Relaxed structures from a DFT study of atomic O adsorbed on Ir(111) precovered with 1.9 (EtCp) per nm²

They can include metastable forms and reference structures, such as a clean host or a free molecule. Learned potentials proposed many of the starting structures, and made any amorphous part.

A slab (C21H27Ir150O), relaxed in rev-vdW-DF2 with the first 100 atoms held:
199
Lattice="13.643 0 0 -6.8215 11.8152 0 0 0 30" pbc="T T F"
Ir 1.364 0.788 6
Ir 4.093 0.788 6
Ir 6.821 0.788 6
Ir 9.55 0.788 6
Ir 12.279 0.788 6
Ir 0 3.151 6
Ir 2.729 3.151 6
Ir 5.457 3.151 6
Ir 8.186 3.151 6
Ir 10.914 3.151 6
Ir -1.364 5.514 6
Ir 1.364 5.514 6
Ir 4.093 5.514 6
Ir 6.822 5.514 6
Ir 9.55 5.514 6
Ir -2.729 7.877 6
Ir 0 7.877 6
Ir 2.729 7.877 6
Ir 5.457 7.877 6
Ir 8.186 7.877 6
Ir -4.093 10.24 6
Ir -1.364 10.24 6
Ir 1.364 10.24 6
Ir 4.093 10.24 6
Ir 6.822 10.24 6
Ir 0 0 8.228
Ir 2.729 0 8.228
Ir 5.457 0 8.228
Ir 8.186 0 8.228
Ir 10.914 0 8.228
Ir -1.364 2.363 8.228
Ir 1.364 2.363 8.228
Ir 4.093 2.363 8.228
Ir 6.822 2.363 8.228
Ir 9.55 2.363 8.228
Ir -2.729 4.726 8.228
Ir 0 4.726 8.228
Ir 2.729 4.726 8.228
Ir 5.457 4.726 8.228
Ir 8.186 4.726 8.228
Ir -4.093 7.089 8.228
Ir -1.364 7.089 8.228
Ir 1.364 7.089 8.228
Ir 4.093 7.089 8.228
Ir 6.821 7.089 8.228
Ir -5.457 9.452 8.228
Ir -2.729 9.452 8.228
Ir 0 9.452 8.228
Ir 2.729 9.452 8.228
Ir 5.457 9.452 8.228
Ir 0 1.575 10.456
Ir 2.729 1.575 10.456
Ir 5.457 1.575 10.456
Ir 8.186 1.575 10.456
Ir 10.914 1.575 10.456
Ir -1.364 3.938 10.456
Ir 1.364 3.938 10.456
Ir 4.093 3.938 10.456
Ir 6.822 3.938 10.456
Ir 9.55 3.938 10.456
Ir -2.729 6.301 10.456
Ir 0 6.301 10.456
Ir 2.729 6.301 10.456
Ir 5.457 6.301 10.456
Ir 8.186 6.301 10.456
Ir -4.093 8.665 10.456
Ir -1.364 8.665 10.456
Ir 1.364 8.665 10.456
Ir 4.093 8.665 10.456
Ir 6.821 8.665 10.456
Ir -5.457 11.027 10.456
Ir -2.729 11.027 10.456
Ir 0 11.027 10.456
Ir 2.729 11.027 10.456
Ir 5.457 11.027 10.456
Ir 1.364 0.788 12.684
Ir 4.093 0.788 12.684
Ir 6.821 0.788 12.684
Ir 9.55 0.788 12.684
Ir 12.279 0.788 12.684
Ir 0 3.151 12.684
Ir 2.729 3.151 12.684
Ir 5.457 3.151 12.684
Ir 8.186 3.151 12.684
Ir 10.914 3.151 12.684
Ir -1.364 5.514 12.684
Ir 1.364 5.514 12.684
Ir 4.093 5.514 12.684
Ir 6.822 5.514 12.684
Ir 9.55 5.514 12.684
Ir -2.729 7.877 12.684
Ir 0 7.877 12.684
Ir 2.729 7.877 12.684
Ir 5.457 7.877 12.684
Ir 8.186 7.877 12.684
Ir -4.093 10.24 12.684
Ir -1.364 10.24 12.684
Ir 1.364 10.24 12.684
Ir 4.093 10.24 12.684
Ir 6.822 10.24 12.684
Ir 10.918 0.011 14.895
Ir 13.63 0.006 14.933
Ir 1.351 2.348 14.912
Ir -1.363 2.36 14.918
Ir 4.097 2.376 14.903
Ir 6.825 2.378 14.91
Ir 9.561 2.353 14.912
Ir -2.721 4.721 14.904
Ir -0.006 4.718 14.899
Ir 2.74 4.713 14.913
Ir 5.458 4.722 14.913
Ir 8.178 4.712 14.912
Ir -4.094 7.101 14.905
Ir -1.368 7.103 14.898
Ir 1.364 7.085 14.888
Ir 4.104 7.093 14.915
Ir 6.824 7.077 14.894
Ir -5.445 9.44 14.915
Ir -2.73 9.448 14.907
Ir -0.015 9.442 14.908
Ir 5.459 9.448 14.883
Ir 2.727 9.451 14.883
Ir -4.094 11.812 14.898
Ir -1.369 11.812 14.903
Ir 1.377 11.809 14.91
Ir -2.726 6.281 17.043
Ir 2.701 6.324 17.048
Ir -5.474 11.035 17.05
Ir 0.038 11.044 17.05
Ir 2.731 1.566 17.063
Ir 5.455 1.552 17.051
Ir 8.19 1.551 17.068
Ir 1.374 3.95 17.053
Ir 9.537 3.955 17.053
Ir 0.015 6.308 17.062
Ir 5.452 6.338 17.145
Ir 8.201 6.301 17.051
Ir 1.343 8.634 17.07
Ir 4.08 8.638 17.136
Ir 6.837 8.643 17.065
Ir 2.693 11.041 17.147
Ir 5.462 10.987 17.082
Ir -2.732 11.054 17.149
Ir -1.35 3.99 17.178
Ir 0.016 1.567 17.281
Ir 10.895 1.615 17.267
Ir 4.069 3.929 17.258
Ir 6.842 3.941 17.287
Ir -4.114 8.662 17.273
Ir -1.34 8.67 17.27
O 4.068 10.207 18.441
C -1.325 3.421 19.239
C 4.248 4.846 19.237
C 5.423 5.787 19.22
C -2.747 10.503 19.211
C 11.502 1.149 19.315
C 12.99 1.103 19.318
C -0.169 2.455 19.278
C 11.108 2.526 19.262
C 4.697 3.482 19.304
C 6.187 3.494 19.32
C 6.613 4.867 19.277
C -3.462 8.198 19.309
C -1.973 8.218 19.311
C -3.92 9.561 19.258
C -1.552 9.591 19.259
H 6.631 8.429 19.45
H 3.289 5.184 19.639
H 0.233 5.828 19.562
H 10.903 0.339 19.73
H 0.798 2.752 19.686
H 10.159 2.897 19.656
H 7.568 5.207 19.682
H -4.88 9.887 19.668
H -0.598 9.944 19.655
H -0.11 0.263 19.752
H 4.125 2.668 19.75
H 6.762 2.683 19.771
H -4.022 7.374 19.753
H -1.387 7.418 19.759
H 3.184 0.48 19.982
H 4.954 0.468 20.015
H -2.192 5.192 20.08
H 4.395 7.465 20.067
C -2.76 11.659 20.199
C -1.35 4.514 20.307
C 5.317 6.894 20.269
C 6.492 7.854 20.391
C -0.063 5.31 20.494
H 7.438 7.333 20.604
H 0.78 4.664 20.784
H 5.169 6.394 21.249
H 6.314 8.58 21.199
H -1.601 4.023 21.27
H -0.183 6.066 21.285
C -2.788 11.195 21.661
H -3.686 10.593 21.872
H -1.909 10.578 21.902
H 4.028 0.241 22.346

A slab (C21H27Ir150O), relaxed in rev-vdW-DF2 with the first 100 atoms held:
199
Lattice="13.643 0 0 -6.8215 11.8152 0 0 0 30" pbc="T T F"
Ir 1.364 0.788 6
Ir 4.093 0.788 6
Ir 6.821 0.788 6
Ir 9.55 0.788 6
Ir 12.279 0.788 6
Ir 0 3.151 6
Ir 2.729 3.151 6
Ir 5.457 3.151 6
Ir 8.186 3.151 6
Ir 10.914 3.151 6
Ir -1.364 5.514 6
Ir 1.364 5.514 6
Ir 4.093 5.514 6
Ir 6.822 5.514 6
Ir 9.55 5.514 6
Ir -2.729 7.877 6
Ir 0 7.877 6
Ir 2.729 7.877 6
Ir 5.457 7.877 6
Ir 8.186 7.877 6
Ir -4.093 10.24 6
Ir -1.364 10.24 6
Ir 1.364 10.24 6
Ir 4.093 10.24 6
Ir 6.822 10.24 6
Ir 0 0 8.228
Ir 2.729 0 8.228
Ir 5.457 0 8.228
Ir 8.186 0 8.228
Ir 10.914 0 8.228
Ir -1.364 2.363 8.228
Ir 1.364 2.363 8.228
Ir 4.093 2.363 8.228
Ir 6.822 2.363 8.228
Ir 9.55 2.363 8.228
Ir -2.729 4.726 8.228
Ir 0 4.726 8.228
Ir 2.729 4.726 8.228
Ir 5.457 4.726 8.228
Ir 8.186 4.726 8.228
Ir -4.093 7.089 8.228
Ir -1.364 7.089 8.228
Ir 1.364 7.089 8.228
Ir 4.093 7.089 8.228
Ir 6.821 7.089 8.228
Ir -5.457 9.452 8.228
Ir -2.729 9.452 8.228
Ir 0 9.452 8.228
Ir 2.729 9.452 8.228
Ir 5.457 9.452 8.228
Ir 0 1.575 10.456
Ir 2.729 1.575 10.456
Ir 5.457 1.575 10.456
Ir 8.186 1.575 10.456
Ir 10.914 1.575 10.456
Ir -1.364 3.938 10.456
Ir 1.364 3.938 10.456
Ir 4.093 3.938 10.456
Ir 6.822 3.938 10.456
Ir 9.55 3.938 10.456
Ir -2.729 6.301 10.456
Ir 0 6.301 10.456
Ir 2.729 6.301 10.456
Ir 5.457 6.301 10.456
Ir 8.186 6.301 10.456
Ir -4.093 8.665 10.456
Ir -1.364 8.665 10.456
Ir 1.364 8.665 10.456
Ir 4.093 8.665 10.456
Ir 6.821 8.665 10.456
Ir -5.457 11.027 10.456
Ir -2.729 11.027 10.456
Ir 0 11.027 10.456
Ir 2.729 11.027 10.456
Ir 5.457 11.027 10.456
Ir 1.364 0.788 12.684
Ir 4.093 0.788 12.684
Ir 6.821 0.788 12.684
Ir 9.55 0.788 12.684
Ir 12.279 0.788 12.684
Ir 0 3.151 12.684
Ir 2.729 3.151 12.684
Ir 5.457 3.151 12.684
Ir 8.186 3.151 12.684
Ir 10.914 3.151 12.684
Ir -1.364 5.514 12.684
Ir 1.364 5.514 12.684
Ir 4.093 5.514 12.684
Ir 6.822 5.514 12.684
Ir 9.55 5.514 12.684
Ir -2.729 7.877 12.684
Ir 0 7.877 12.684
Ir 2.729 7.877 12.684
Ir 5.457 7.877 12.684
Ir 8.186 7.877 12.684
Ir -4.093 10.24 12.684
Ir -1.364 10.24 12.684
Ir 1.364 10.24 12.684
Ir 4.093 10.24 12.684
Ir 6.822 10.24 12.684
Ir 5.457 0.001 14.888
Ir 1.366 2.372 14.896
Ir 4.095 2.391 14.911
Ir 6.822 2.372 14.89
Ir 9.556 2.36 14.899
Ir 12.273 2.359 14.899
Ir -2.726 4.748 14.918
Ir 0.003 4.728 14.896
Ir 2.73 4.728 14.915
Ir 5.443 4.736 14.929
Ir 8.187 4.734 14.901
Ir -4.087 7.092 14.917
Ir -1.377 7.081 14.906
Ir 1.381 7.086 14.916
Ir 4.082 7.078 14.895
Ir 6.832 7.085 14.891
Ir -2.744 9.437 14.897
Ir 0.006 9.448 14.894
Ir 8.182 9.441 14.926
Ir 2.751 9.455 14.929
Ir 5.457 9.464 14.891
Ir -4.099 11.811 14.888
Ir 1.383 11.803 14.907
Ir 4.096 11.813 14.919
Ir 6.802 11.802 14.918
Ir -0.021 6.312 17.048
Ir -1.335 8.687 17.049
Ir 2.731 1.541 17.05
Ir 0.02 1.593 17.05
Ir 5.469 1.562 17.069
Ir 8.153 1.594 17.055
Ir 10.912 1.612 17.148
Ir -1.355 3.939 17.065
Ir 1.345 3.909 17.145
Ir 6.823 3.921 17.067
Ir 9.535 3.918 17.054
Ir 5.489 6.301 17.081
Ir 8.207 6.27 17.148
Ir 4.091 8.64 17.082
Ir 1.341 8.678 17.064
Ir 6.806 8.695 17.08
Ir -5.44 11.039 17.064
Ir -0.025 11.024 17.073
Ir -2.721 11.053 17.066
Ir -4.105 8.697 17.247
Ir 4.103 3.913 17.328
Ir -2.705 6.28 17.33
Ir 2.683 6.3 17.26
Ir 2.703 11.025 17.258
Ir 5.478 11.084 17.308
O 5.493 7.86 18.452
C 10.884 1.043 19.199
C 1.812 4.197 19.196
C 8.704 6.611 19.194
C 9.691 0.144 19.261
C 12.077 0.133 19.338
C 1.962 5.682 19.262
C 3.353 6.023 19.317
C -2.619 7.182 19.331
C 8.852 8.098 19.252
C -3.398 8.447 19.297
C 3.303 10.591 19.312
C 4.791 10.59 19.335
C 3.207 3.646 19.356
C 4.13 4.753 19.351
C 10.105 6.07 19.357
H 5.392 1.772 19.541
H -1.375 4.138 19.544
H 8.729 0.492 19.641
H 2.858 1.54 19.606
H 1.161 6.326 19.631
H 8.055 8.738 19.633
H -0.008 1.567 19.703
H 9.76 3.981 19.705
H 3.759 6.947 19.727
H -3.004 9.373 19.717
H 2.72 9.776 19.743
H 10.865 1.936 19.833
H 1.038 3.748 19.833
H 5.125 4.715 19.796
H 7.929 6.164 19.832
H -1.621 7.154 19.771
H 5.351 9.752 19.754
H -6.326 11.7 19.886
C -0.336 0.581 20.087
C 3.38 2.364 20.137
C 10.302 4.822 20.184
C 4.805 1.945 20.464
C -1.9 4.428 20.477
H -1.335 5.254 20.936
H 4.809 1.006 21.036
H 2.815 2.507 21.082
H 5.332 2.711 21.054
H 9.774 5.008 21.142
H -1.861 3.574 21.169
C 13.04 0.663 21.597
H 12.207 1.343 21.826
H 5.963 11.487 22.003
H 0.289 1.029 22.128

A slab (C21H27Ir150O), relaxed in rev-vdW-DF2 with the first 100 atoms held:
199
Lattice="13.643 0 0 -6.8215 11.8152 0 0 0 30" pbc="T T F"
Ir 1.364 0.788 6
Ir 4.093 0.788 6
Ir 6.821 0.788 6
Ir 9.55 0.788 6
Ir 12.279 0.788 6
Ir 0 3.151 6
Ir 2.729 3.151 6
Ir 5.457 3.151 6
Ir 8.186 3.151 6
Ir 10.914 3.151 6
Ir -1.364 5.514 6
Ir 1.364 5.514 6
Ir 4.093 5.514 6
Ir 6.822 5.514 6
Ir 9.55 5.514 6
Ir -2.729 7.877 6
Ir 0 7.877 6
Ir 2.729 7.877 6
Ir 5.457 7.877 6
Ir 8.186 7.877 6
Ir -4.093 10.24 6
Ir -1.364 10.24 6
Ir 1.364 10.24 6
Ir 4.093 10.24 6
Ir 6.822 10.24 6
Ir 0 0 8.228
Ir 2.729 0 8.228
Ir 5.457 0 8.228
Ir 8.186 0 8.228
Ir 10.914 0 8.228
Ir -1.364 2.363 8.228
Ir 1.364 2.363 8.228
Ir 4.093 2.363 8.228
Ir 6.822 2.363 8.228
Ir 9.55 2.363 8.228
Ir -2.729 4.726 8.228
Ir 0 4.726 8.228
Ir 2.729 4.726 8.228
Ir 5.457 4.726 8.228
Ir 8.186 4.726 8.228
Ir -4.093 7.089 8.228
Ir -1.364 7.089 8.228
Ir 1.364 7.089 8.228
Ir 4.093 7.089 8.228
Ir 6.821 7.089 8.228
Ir -5.457 9.452 8.228
Ir -2.729 9.452 8.228
Ir 0 9.452 8.228
Ir 2.729 9.452 8.228
Ir 5.457 9.452 8.228
Ir 0 1.575 10.456
Ir 2.729 1.575 10.456
Ir 5.457 1.575 10.456
Ir 8.186 1.575 10.456
Ir 10.914 1.575 10.456
Ir -1.364 3.938 10.456
Ir 1.364 3.938 10.456
Ir 4.093 3.938 10.456
Ir 6.822 3.938 10.456
Ir 9.55 3.938 10.456
Ir -2.729 6.301 10.456
Ir 0 6.301 10.456
Ir 2.729 6.301 10.456
Ir 5.457 6.301 10.456
Ir 8.186 6.301 10.456
Ir -4.093 8.665 10.456
Ir -1.364 8.665 10.456
Ir 1.364 8.665 10.456
Ir 4.093 8.665 10.456
Ir 6.821 8.665 10.456
Ir -5.457 11.027 10.456
Ir -2.729 11.027 10.456
Ir 0 11.027 10.456
Ir 2.729 11.027 10.456
Ir 5.457 11.027 10.456
Ir 1.364 0.788 12.684
Ir 4.093 0.788 12.684
Ir 6.821 0.788 12.684
Ir 9.55 0.788 12.684
Ir 12.279 0.788 12.684
Ir 0 3.151 12.684
Ir 2.729 3.151 12.684
Ir 5.457 3.151 12.684
Ir 8.186 3.151 12.684
Ir 10.914 3.151 12.684
Ir -1.364 5.514 12.684
Ir 1.364 5.514 12.684
Ir 4.093 5.514 12.684
Ir 6.822 5.514 12.684
Ir 9.55 5.514 12.684
Ir -2.729 7.877 12.684
Ir 0 7.877 12.684
Ir 2.729 7.877 12.684
Ir 5.457 7.877 12.684
Ir 8.186 7.877 12.684
Ir -4.093 10.24 12.684
Ir -1.364 10.24 12.684
Ir 1.364 10.24 12.684
Ir 4.093 10.24 12.684
Ir 6.822 10.24 12.684
Ir 5.465 0.008 14.896
Ir 8.188 0.01 14.901
Ir 4.097 2.341 14.928
Ir 9.537 2.347 14.917
Ir -1.352 2.354 14.905
Ir 1.364 2.366 14.882
Ir 6.823 2.358 14.914
Ir -2.727 4.734 14.899
Ir 0 4.749 14.911
Ir 2.733 4.729 14.888
Ir 5.465 4.719 14.902
Ir 8.183 4.721 14.898
Ir -4.092 7.092 14.899
Ir -1.363 7.092 14.911
Ir 1.35 7.083 14.896
Ir 4.097 7.098 14.901
Ir 6.825 7.113 14.92
Ir -2.715 9.446 14.914
Ir -0.011 9.446 14.909
Ir 2.732 9.449 14.902
Ir 5.461 9.451 14.918
Ir 8.171 9.458 14.937
Ir -4.089 11.814 14.883
Ir 4.103 11.812 14.902
Ir 6.811 11.803 14.893
Ir -1.358 3.901 17.044
Ir 4.061 3.95 17.048
Ir 1.383 8.672 17.042
Ir 0.007 11.015 17.041
Ir 2.709 11.032 17.043
Ir -0.028 1.597 17.139
Ir 2.729 1.593 17.131
Ir 10.936 1.583 17.065
Ir 1.379 3.976 17.068
Ir 9.564 3.956 17.054
Ir 2.734 6.285 17.067
Ir 5.447 6.275 17.058
Ir 8.196 6.294 17.068
Ir -4.112 8.675 17.052
Ir -5.425 11.038 17.087
Ir -2.714 11.02 17.06
Ir 5.426 1.576 17.243
Ir 6.836 3.963 17.154
Ir -2.741 6.285 17.156
Ir 4.069 8.628 17.155
Ir 8.216 1.581 17.302
Ir 0.009 6.273 17.322
Ir 6.835 8.646 17.333
Ir -1.375 8.684 17.267
Ir 5.413 11.028 17.251
O 1.366 0.823 18.45
C 6.821 3.338 19.196
C -2.238 6.598 19.2
C 4.561 8.918 19.2
C 6.028 1.079 19.297
C 7.515 1.053 19.317
C 8.003 2.411 19.323
C 5.617 2.454 19.254
C 0.094 7.115 19.34
C -2.063 8.082 19.262
C -0.66 8.399 19.31
C 6.865 9.533 19.345
C 4.679 10.406 19.261
C 6.059 10.783 19.311
C -0.851 6.025 19.351
C 5.972 8.402 19.359
H 1.27 4.054 19.472
H 8.168 6.503 19.536
H 4.659 2.811 19.637
H -1.262 3.934 19.616
H 3.862 11.034 19.623
H 5.428 0.272 19.721
H 9.573 3.825 19.7
H 5.662 6.304 19.695
H -2.846 8.735 19.653
H -0.248 9.312 19.743
H 6.441 11.718 19.721
H 8.063 0.217 19.759
H 6.816 4.221 19.847
H -3.012 6.165 19.85
H 1.09 7.056 19.78
H 3.797 8.45 19.836
H 7.862 9.527 19.787
H 10.059 2.139 19.884
C 9.233 2.842 20.083
C -0.695 4.739 20.13
C 6.189 7.151 20.179
C 0.722 4.266 20.414
C 7.636 6.778 20.47
H 8.188 7.609 20.936
H 0.71 3.333 20.996
H 1.305 5.017 20.97
H -1.223 4.904 21.092
H 5.659 7.323 21.137
H 7.687 5.919 21.155
C 8.963 2.929 21.592
H 8.144 3.628 21.817
H 8.684 1.945 21.998
H 9.86 3.276 22.125

A slab (C21H27Ir150O), relaxed in rev-vdW-DF2 with the first 100 atoms held:
199
Lattice="13.643 0 0 -6.8215 11.8152 0 0 0 30" pbc="T T F"
Ir 1.364 0.788 6
Ir 4.093 0.788 6
Ir 6.821 0.788 6
Ir 9.55 0.788 6
Ir 12.279 0.788 6
Ir 0 3.151 6
Ir 2.729 3.151 6
Ir 5.457 3.151 6
Ir 8.186 3.151 6
Ir 10.914 3.151 6
Ir -1.364 5.514 6
Ir 1.364 5.514 6
Ir 4.093 5.514 6
Ir 6.822 5.514 6
Ir 9.55 5.514 6
Ir -2.729 7.877 6
Ir 0 7.877 6
Ir 2.729 7.877 6
Ir 5.457 7.877 6
Ir 8.186 7.877 6
Ir -4.093 10.24 6
Ir -1.364 10.24 6
Ir 1.364 10.24 6
Ir 4.093 10.24 6
Ir 6.822 10.24 6
Ir 0 0 8.228
Ir 2.729 0 8.228
Ir 5.457 0 8.228
Ir 8.186 0 8.228
Ir 10.914 0 8.228
Ir -1.364 2.363 8.228
Ir 1.364 2.363 8.228
Ir 4.093 2.363 8.228
Ir 6.822 2.363 8.228
Ir 9.55 2.363 8.228
Ir -2.729 4.726 8.228
Ir 0 4.726 8.228
Ir 2.729 4.726 8.228
Ir 5.457 4.726 8.228
Ir 8.186 4.726 8.228
Ir -4.093 7.089 8.228
Ir -1.364 7.089 8.228
Ir 1.364 7.089 8.228
Ir 4.093 7.089 8.228
Ir 6.821 7.089 8.228
Ir -5.457 9.452 8.228
Ir -2.729 9.452 8.228
Ir 0 9.452 8.228
Ir 2.729 9.452 8.228
Ir 5.457 9.452 8.228
Ir 0 1.575 10.456
Ir 2.729 1.575 10.456
Ir 5.457 1.575 10.456
Ir 8.186 1.575 10.456
Ir 10.914 1.575 10.456
Ir -1.364 3.938 10.456
Ir 1.364 3.938 10.456
Ir 4.093 3.938 10.456
Ir 6.822 3.938 10.456
Ir 9.55 3.938 10.456
Ir -2.729 6.301 10.456
Ir 0 6.301 10.456
Ir 2.729 6.301 10.456
Ir 5.457 6.301 10.456
Ir 8.186 6.301 10.456
Ir -4.093 8.665 10.456
Ir -1.364 8.665 10.456
Ir 1.364 8.665 10.456
Ir 4.093 8.665 10.456
Ir 6.821 8.665 10.456
Ir -5.457 11.027 10.456
Ir -2.729 11.027 10.456
Ir 0 11.027 10.456
Ir 2.729 11.027 10.456
Ir 5.457 11.027 10.456
Ir 1.364 0.788 12.684
Ir 4.093 0.788 12.684
Ir 6.821 0.788 12.684
Ir 9.55 0.788 12.684
Ir 12.279 0.788 12.684
Ir 0 3.151 12.684
Ir 2.729 3.151 12.684
Ir 5.457 3.151 12.684
Ir 8.186 3.151 12.684
Ir 10.914 3.151 12.684
Ir -1.364 5.514 12.684
Ir 1.364 5.514 12.684
Ir 4.093 5.514 12.684
Ir 6.822 5.514 12.684
Ir 9.55 5.514 12.684
Ir -2.729 7.877 12.684
Ir 0 7.877 12.684
Ir 2.729 7.877 12.684
Ir 5.457 7.877 12.684
Ir 8.186 7.877 12.684
Ir -4.093 10.24 12.684
Ir -1.364 10.24 12.684
Ir 1.364 10.24 12.684
Ir 4.093 10.24 12.684
Ir 6.822 10.24 12.684
Ir 5.457 0.004 14.894
Ir 8.198 0.008 14.936
Ir 10.913 0.011 14.893
Ir 1.363 2.371 14.901
Ir 4.093 2.382 14.902
Ir 6.839 2.359 14.9
Ir 9.545 2.366 14.912
Ir 12.275 2.364 14.898
Ir 0.008 4.711 14.913
Ir 2.73 4.724 14.911
Ir 5.443 4.715 14.921
Ir 8.197 4.72 14.905
Ir 10.894 4.721 14.916
Ir -4.093 7.108 14.911
Ir -1.366 7.087 14.888
Ir 1.373 7.079 14.899
Ir 4.094 7.1 14.917
Ir 6.824 7.096 14.899
Ir -2.748 9.445 14.898
Ir 2.731 9.447 14.883
Ir 5.465 9.447 14.894
Ir -5.452 9.457 14.917
Ir 0 9.452 14.892
Ir -4.107 11.811 14.907
Ir 6.822 11.805 14.932
Ir 2.743 1.573 17.042
Ir 6.81 3.948 17.048
Ir 5.476 6.323 17.047
Ir 8.186 6.295 17.046
Ir -2.694 11.041 17.047
Ir -0.017 1.583 17.061
Ir 5.452 1.559 17.059
Ir 10.931 1.597 17.141
Ir -1.356 3.952 17.058
Ir -2.712 6.319 17.07
Ir -0.028 6.321 17.052
Ir 2.734 6.328 17.138
Ir 1.317 8.644 17.072
Ir -1.354 8.657 17.072
Ir 4.087 8.65 17.146
Ir -0.016 11.012 17.071
Ir 2.713 10.982 17.093
Ir 5.436 11.048 17.081
Ir 6.844 8.64 17.159
Ir -5.47 11.066 17.245
Ir 8.171 1.54 17.264
Ir 1.333 3.938 17.263
Ir 4.12 3.939 17.305
Ir 9.547 3.966 17.287
Ir -4.07 8.646 17.334
O 4.093 10.225 18.461
C 10.448 1.837 19.208
C 2.73 5.739 19.192
C 7.337 9.017 19.199
C 9.06 1.257 19.256
C 8.082 2.307 19.313
C 10.219 3.321 19.264
C 1.935 3.479 19.31
C 3.423 3.452 19.327
C 8.809 3.605 19.319
C 3.91 4.81 19.322
C 1.526 4.857 19.261
C -3.973 9.548 19.333
C 7.51 10.503 19.252
C -4.733 10.825 19.292
C 8.728 8.457 19.364
H 8.889 0.253 19.649
H 0.572 5.223 19.646
H 5.526 6.192 19.636
H -2.805 6.482 19.556
H 6.729 11.155 19.642
H 10.984 3.982 19.677
H 8.302 6.402 19.702
H -4.322 11.745 19.71
H 7.092 2.198 19.759
H 3.973 2.622 19.777
H 1.341 2.677 19.751
H 8.379 4.489 19.787
H 2.728 6.639 19.819
H 6.556 8.59 19.845
H -2.974 9.5 19.771
H 5.942 4.498 19.918
H 11.53 0.179 20.028
H 12.448 1.697 19.98
C 5.145 5.245 20.07
C 11.454 1.265 20.198
C 8.883 7.207 20.192
C -3.341 6.746 20.489
H -2.755 7.529 20.993
H -3.351 5.86 21.142
H 8.36 7.411 21.149
C 4.87 5.434 21.567
C 11.066 1.539 21.658
H 4.111 6.21 21.742
H 10.085 1.099 21.898
H 11.008 2.619 21.865
H 4.51 4.499 22.023
H 5.788 5.737 22.092
H 11.805 1.103 22.346
